Relaxed structures: P63/mmc Li3P(0001) on P63mc CdS(0001)A

4 cells of Li3P(0001) on 4 of CdS(0001)A, with [2-1-10] along [11-20]; the film is strained by −1.7% and −1.7% in the plane and +0.1% along its normal. The learned potential PET-MAD placed the film on the substrate, for up to three pairs of terminations. DFT then relaxed up to 6 Å on each side of the interface, with the rest of the substrate held and the rest of the film rigid, and the same atoms of each slab alone.

The interface (28 Cd, 72 Li, 24 P and 28 S atoms), relaxed in r2SCAN+rVV10:
152
Lattice="8.2985 0 0 -4.1492 7.1867 0 0 0 60.48" pbc="T T F"
Cd -0.062 2.398 7.895
S 4.138 4.802 8.826
S 1.906 1.29 9.191
S 6.316 1.287 9.19
S -0.014 4.655 9.192
Cd 2.188 5.937 9.85
Cd 4.098 2.542 9.85
Cd -2.219 5.955 9.867
Cd -0.033 2.427 10.596
S 4.149 2.393 12.46
S -2.072 5.99 12.471
S 2.072 5.99 12.464
S 0.002 2.389 12.968
Cd 2.075 1.198 13.386
Cd 6.224 1.198 13.386
Cd 0 4.791 13.386
Cd 4.149 4.791 13.386
S 2.075 1.198 15.927
S 6.224 1.198 15.927
S 0 4.791 15.927
S 4.149 4.791 15.927
Cd 0 2.396 16.766
Cd 4.149 2.396 16.766
Cd -2.075 5.989 16.766
Cd 2.075 5.989 16.766
S 0 2.396 19.307
S 4.149 2.396 19.307
S -2.075 5.989 19.307
S 2.075 5.989 19.307
Cd 2.075 1.198 20.147
Cd 6.224 1.198 20.147
Cd 0 4.791 20.147
Cd 4.149 4.791 20.147
S 2.075 1.198 22.688
S 6.224 1.198 22.688
S 0 4.791 22.688
S 4.149 4.791 22.688
Cd 0 2.396 23.527
Cd 4.149 2.396 23.527
Cd -2.075 5.989 23.527
Cd 2.075 5.989 23.527
S 2.072 5.988 26.042
S -0.021 2.405 26.065
S 4.16 2.405 26.066
S -2.08 5.971 26.066
Cd 2.067 1.199 26.801
Cd 6.217 1.178 26.898
Cd 0.011 4.803 26.896
Cd 4.126 4.801 26.908
S 6.231 1.104 29.427
S 2.07 1.195 29.36
S 0.082 4.826 29.425
S 4.084 4.825 29.434
Cd 4.169 2.389 30.246
Cd -2.062 5.965 30.246
Cd -0.021 2.405 30.253
Li 2.091 4.399 30.822
Li 0.743 6.754 30.775
Li 3.463 6.768 30.832
Li 6.194 3.601 31.723
Li 2.061 1.198 32.253
Li 6.205 1.164 32.708
Li 0.013 4.811 32.706
P 2.059 5.99 32.748
P -0.054 2.417 32.801
P 4.16 2.418 32.797
Li 4.104 4.808 32.764
P -2.097 5.955 32.796
Li 0.014 0.028 33.781
Li 4.097 0.021 33.77
Li 2.049 3.553 33.779
Li 6.214 3.59 34.059
Li 2.054 5.99 35.21
Li 0.03 2.369 35.273
Li 4.085 2.368 35.269
Li -2.09 6.045 35.269
Li 6.204 1.194 36.448
Li -0.015 4.795 36.449
Li 4.126 4.795 36.45
P 4.129 0.002 36.452
P 8.287 0.002 36.453
Li 2.056 1.199 36.51
P 2.059 3.588 36.453
P 6.208 3.593 36.501
Li -0.018 2.396 37.722
Li 4.132 2.396 37.722
Li -2.092 5.99 37.722
Li 2.057 5.99 37.722
Li 4.132 0.001 38.991
Li 8.281 0.001 38.991
Li 2.057 3.594 38.991
Li 6.206 3.594 38.991
Li 2.057 1.198 40.241
Li 6.206 1.198 40.241
P -0.018 2.396 40.241
P 4.132 2.396 40.241
Li -0.018 4.792 40.241
Li 4.132 4.792 40.241
P -2.092 5.99 40.241
P 2.057 5.99 40.241
Li 4.132 0.001 41.49
Li 8.281 0.001 41.49
Li 2.057 3.594 41.49
Li 6.206 3.594 41.49
Li -0.018 2.396 42.76
Li 4.131 2.396 42.76
Li -2.092 5.99 42.76
Li 2.057 5.99 42.76
P 4.132 0.001 44.009
P 8.281 0.001 44.009
Li 2.057 1.198 44.009
Li 6.206 1.198 44.009
P 2.057 3.594 44.009
P 6.206 3.594 44.009
Li -0.018 4.792 44.009
Li 4.132 4.792 44.009
Li -0.018 2.396 45.259
Li 4.132 2.396 45.259
Li -2.092 5.99 45.259
Li 2.057 5.99 45.259
Li 4.132 0.001 46.528
Li 8.281 0.001 46.528
Li 2.057 3.594 46.528
Li 6.206 3.594 46.528
Li 2.057 1.198 47.778
Li 6.206 1.198 47.778
P -0.018 2.396 47.778
P 4.132 2.396 47.778
Li -0.018 4.792 47.778
Li 4.132 4.792 47.778
P -2.092 5.99 47.778
P 2.057 5.99 47.778
Li 4.131 0.001 49.008
Li 8.28 0.001 49.008
Li 2.056 3.594 49.008
Li 6.205 3.594 49.008
Li -0.018 2.396 50.258
Li 4.131 2.396 50.258
Li -2.093 5.989 50.258
Li 2.057 5.989 50.258
Li 2.057 1.198 51.418
Li 6.207 1.198 51.418
Li -0.017 4.792 51.418
Li 4.132 4.792 51.418
P 4.131 0.001 51.534
P 8.28 0.001 51.534
P 2.056 3.594 51.534
P 6.206 3.594 51.534
Li -0.016 2.397 52.675
Li 4.133 2.397 52.675
Li -2.091 5.991 52.675
Li 2.058 5.991 52.675

The strained slab of P63/mmc Li3P(0001) alone (72 Li and 24 P atoms), relaxed in r2SCAN+rVV10:
96
Lattice="8.2985 0 0 -4.1492 7.1867 0 0 0 34.56" pbc="T T F"
Li 2.056 3.59 6.706
Li 6.207 3.59 6.706
Li -0.017 7.181 6.706
Li 4.131 7.182 6.706
P -0.019 2.393 7.833
P 4.13 2.393 7.833
P -2.094 5.986 7.833
P 2.056 5.986 7.832
Li 2.059 1.193 7.931
Li 6.208 1.192 7.932
Li -0.015 4.786 7.935
Li 4.134 4.786 7.932
Li 2.059 3.589 9.129
Li 6.206 3.59 9.129
Li -0.018 7.185 9.13
Li 4.134 7.184 9.13
Li -0.019 2.394 10.379
Li 4.132 2.394 10.38
Li -2.092 5.985 10.379
Li 2.057 5.987 10.378
Li 2.054 1.197 11.626
Li 6.204 1.197 11.63
P 2.058 3.591 11.629
P 6.207 3.591 11.629
Li -0.02 4.791 11.631
Li 4.129 4.791 11.63
P -0.016 7.184 11.629
P 4.133 7.184 11.629
Li -0.018 2.394 12.865
Li 4.131 2.394 12.865
Li -2.093 5.988 12.865
Li 2.056 5.988 12.865
Li 2.056 3.592 14.135
Li 6.205 3.592 14.135
Li -0.018 7.186 14.135
Li 4.131 7.186 14.135
Li 2.056 1.197 15.384
Li 6.205 1.197 15.384
P -0.018 2.395 15.384
P 4.131 2.395 15.384
Li -0.018 4.79 15.384
Li 4.131 4.79 15.384
P -2.093 5.988 15.384
P 2.056 5.988 15.384
Li 2.056 3.592 16.634
Li 6.205 3.592 16.634
Li -0.018 7.186 16.634
Li 4.131 7.186 16.634
Li -0.018 2.394 17.903
Li 4.131 2.394 17.903
Li -2.093 5.988 17.903
Li 2.056 5.988 17.903
Li 2.056 1.197 19.153
Li 6.205 1.197 19.153
P 2.056 3.592 19.153
P 6.205 3.592 19.153
Li -0.018 4.79 19.153
Li 4.131 4.79 19.153
P -0.018 7.186 19.153
P 4.131 7.186 19.153
Li -0.018 2.394 20.402
Li 4.131 2.394 20.402
Li -2.093 5.988 20.402
Li 2.056 5.988 20.402
Li 2.056 3.592 21.672
Li 6.205 3.592 21.672
Li -0.018 7.186 21.672
Li 4.131 7.186 21.672
Li 2.056 1.197 22.921
Li 6.205 1.197 22.921
P -0.018 2.395 22.922
P 4.131 2.395 22.922
Li -0.018 4.79 22.921
Li 4.131 4.79 22.921
P -2.093 5.988 22.922
P 2.056 5.988 22.922
Li 2.055 3.592 24.152
Li 6.205 3.592 24.152
Li -0.019 7.186 24.152
Li 4.13 7.186 24.152
Li -0.019 2.394 25.401
Li 4.13 2.394 25.401
Li -2.093 5.987 25.401
Li 2.056 5.987 25.401
Li 2.056 1.197 26.561
Li 6.206 1.197 26.561
Li -0.018 4.79 26.561
Li 4.131 4.79 26.561
P 2.056 3.592 26.677
P 6.205 3.592 26.677
P -0.019 7.186 26.677
P 4.13 7.186 26.677
Li -0.017 2.396 27.818
Li 4.132 2.396 27.818
Li -2.092 5.989 27.818
Li 2.057 5.989 27.818

The interface (28 Cd, 72 Li, 24 P and 28 S atoms), relaxed in r2SCAN+rVV10:
152
Lattice="8.2985 0 0 -4.1492 7.1867 0 0 0 57.6" pbc="T T F"
S 2.058 1.144 6.702
S -0.062 4.819 6.704
S 4.183 4.824 6.706
Cd 0.375 2.621 7.686
Cd 3.745 2.622 7.682
Cd 2.059 5.546 7.681
Cd -2.087 5.992 7.663
S -0.014 2.397 10.176
S 4.146 2.396 10.174
S -2.083 5.993 10.227
S 2.067 5.999 10.172
Cd 2.066 1.191 11.009
Cd 6.214 1.201 11.009
Cd -0.017 4.802 11.009
Cd 4.15 4.799 11.008
S 2.075 1.198 13.55
S 6.224 1.198 13.55
S 0 4.791 13.55
S 4.149 4.791 13.55
Cd 0 2.396 14.389
Cd 4.149 2.396 14.389
Cd -2.075 5.989 14.389
Cd 2.075 5.989 14.389
S 0 2.396 16.93
S 4.149 2.396 16.93
S -2.075 5.989 16.93
S 2.075 5.989 16.93
Cd 2.075 1.198 17.77
Cd 6.224 1.198 17.77
Cd 0 4.791 17.77
Cd 4.149 4.791 17.77
S 2.075 1.198 20.311
S 6.224 1.198 20.311
S 0 4.791 20.311
S 4.149 4.791 20.311
Cd 0 2.396 21.15
Cd 4.149 2.396 21.15
Cd -2.075 5.989 21.15
Cd 2.075 5.989 21.15
S 0 2.396 23.691
S 4.149 2.396 23.691
S -2.075 5.989 23.691
S 2.075 5.989 23.691
Cd -0.001 4.838 24.42
Cd 2.116 1.174 24.465
Cd 6.179 1.174 24.468
Cd 4.149 4.79 24.541
Cd -0.014 2.437 26.782
S -0.017 4.972 26.993
S 2.144 1.147 27.064
S 6.128 1.138 27.068
S 4.133 4.708 27.17
Cd -2.138 5.974 28.025
Cd 2.106 5.967 28.028
Cd 4.139 2.328 28.175
S -0.002 2.882 29.476
Li -0.009 5.162 29.544
Li 1.798 1.196 29.611
Li 6.492 1.191 29.611
Li 4.143 4.848 29.716
P 4.151 2.454 30.828
Li -1.94 3.578 30.77
Li 1.943 3.579 30.767
P -2.071 6.006 30.797
P 2.067 6.006 30.796
Li 4.147 0.081 30.916
Li 4.148 7.051 31.368
P 0.003 2.208 31.542
Li 4.169 4.647 32.206
Li 2.153 1.262 32.284
Li 6.161 1.258 32.289
Li 0.015 4.752 32.275
Li -2.055 6.021 33.548
Li 4.165 2.416 33.615
Li 2.091 6.02 33.55
Li 0.025 2.518 33.81
Li 0.021 0.051 34.744
P 4.177 4.835 34.708
P 2.113 1.244 34.789
P 6.234 1.245 34.788
Li -2.062 3.649 34.824
Li 2.11 3.651 34.831
P 0.027 4.854 34.793
Li 4.172 0.045 34.86
Li 0.011 2.453 36.085
Li 4.16 2.453 36.085
Li -2.063 6.046 36.085
Li 2.086 6.046 36.085
Li 2.086 1.255 37.355
Li 6.235 1.255 37.355
Li 0.011 4.849 37.355
Li 4.16 4.849 37.355
Li 0.011 0.058 38.604
Li 4.16 0.058 38.604
P 0.011 2.453 38.605
P 4.16 2.453 38.605
Li -2.063 3.651 38.604
Li 2.086 3.651 38.604
P -2.063 6.046 38.605
P 2.086 6.046 38.605
Li 2.086 1.255 39.854
Li 6.235 1.255 39.854
Li 0.011 4.849 39.854
Li 4.16 4.849 39.854
Li 0.011 2.453 41.123
Li 4.16 2.453 41.123
Li -2.063 6.046 41.123
Li 2.086 6.046 41.123
Li 0.011 0.058 42.373
Li 4.16 0.058 42.373
P 2.086 1.255 42.373
P 6.235 1.255 42.373
Li -2.063 3.651 42.373
Li 2.086 3.651 42.373
P 0.011 4.849 42.373
P 4.16 4.849 42.373
Li 0.011 2.453 43.623
Li 4.16 2.453 43.623
Li -2.063 6.046 43.623
Li 2.086 6.046 43.623
Li 2.086 1.255 44.892
Li 6.235 1.255 44.892
Li 0.011 4.849 44.892
Li 4.16 4.849 44.892
Li 0.011 0.058 46.142
Li 4.16 0.058 46.142
P 0.011 2.453 46.142
P 4.16 2.453 46.142
Li -2.063 3.651 46.142
Li 2.086 3.651 46.142
P -2.063 6.046 46.142
P 2.086 6.046 46.142
Li 2.085 1.255 47.372
Li 6.235 1.255 47.372
Li 0.011 4.848 47.372
Li 4.16 4.848 47.372
Li 0.011 2.453 48.621
Li 4.161 2.453 48.621
Li -2.063 6.046 48.621
Li 2.086 6.046 48.621
Li 0.012 0.058 49.782
Li 4.161 0.058 49.782
Li -2.063 3.651 49.782
Li 2.086 3.651 49.782
P 2.086 1.255 49.898
P 6.235 1.255 49.898
P 0.011 4.848 49.898
P 4.16 4.848 49.898
Li 0.011 2.455 51.038
Li 4.16 2.455 51.038
Li -2.064 6.048 51.038
Li 2.085 6.048 51.038
